Relaxed structures: Fm-3m CeO2(111) on R-3m Bi2Te2Se(0001)

4 cells of CeO2(111) on 3 of Bi2Te2Se(0001), with [1-10] along [10-10]; the film is strained by −2.7% and −2.7% in the plane and +3.5% along its normal. The learned potential PET-MAD placed the film on the substrate, for up to three pairs of terminations. DFT then relaxed up to 6 Å on each side of the interface, with the rest of the substrate held and the rest of the film rigid, and the same atoms of each slab alone.

The strained slab of Fm-3m CeO2(111) alone (24 Ce and 48 O atoms), relaxed in r2SCAN+rVV10:
72
Lattice="0 7.4588 0 -6.4595 -3.7294 0 0 0 32" pbc="T T F"
O -5.989 -2.38 7.108
O -2.759 -0.515 7.108
O -5.989 1.35 7.108
O -2.759 3.214 7.108
Ce -4.912 -0.515 7.929
Ce -1.683 1.35 7.929
Ce -4.912 3.214 7.929
Ce -1.683 5.079 7.929
O -3.836 1.35 8.754
O -0.606 3.214 8.754
O -3.836 5.079 8.754
O -0.606 6.944 8.754
O -4.912 -0.515 10.318
O -1.683 1.35 10.318
O -4.912 3.214 10.318
O -1.683 5.079 10.318
Ce -3.836 1.35 11.146
Ce -0.606 3.214 11.146
Ce -3.836 5.079 11.146
Ce -0.606 6.944 11.146
O -5.989 -2.38 11.966
O -2.759 -0.515 11.966
O -5.989 1.349 11.966
O -2.759 3.214 11.966
O -3.836 1.349 13.562
O -0.606 3.214 13.562
O -3.836 5.079 13.562
O -0.606 6.944 13.562
Ce -5.989 -2.381 14.383
Ce -2.759 -0.516 14.383
Ce -5.989 1.349 14.383
Ce -2.759 3.213 14.383
O -4.913 -0.516 15.202
O -1.683 1.348 15.202
O -4.913 3.213 15.202
O -1.683 5.078 15.202
O -5.989 -2.38 16.801
O -2.759 -0.515 16.801
O -5.989 1.349 16.801
O -2.759 3.214 16.801
Ce -4.912 -0.516 17.621
Ce -1.683 1.348 17.621
Ce -4.912 3.213 17.621
Ce -1.683 5.078 17.621
O -3.836 1.348 18.441
O -0.606 3.213 18.441
O -3.836 5.078 18.441
O -0.606 6.942 18.441
O -4.912 -0.517 20.025
O -1.683 1.348 20.025
O -4.912 3.212 20.025
O -1.683 5.077 20.025
Ce -3.836 1.347 20.837
Ce -0.607 3.212 20.837
Ce -3.836 5.077 20.837
Ce -0.607 6.941 20.837
O -5.988 -2.383 21.671
O -2.758 -0.519 21.671
O -5.988 1.346 21.671
O -2.758 3.211 21.671
O -3.833 1.347 23.244
O -0.604 3.211 23.244
O -3.833 5.076 23.244
O -0.604 6.941 23.244
Ce -5.986 -2.385 24.07
Ce -2.756 -0.521 24.07
Ce -5.986 1.344 24.07
Ce -2.756 3.209 24.07
O -4.91 -0.52 24.891
O -1.68 1.345 24.891
O -4.91 3.209 24.891
O -1.68 5.074 24.891
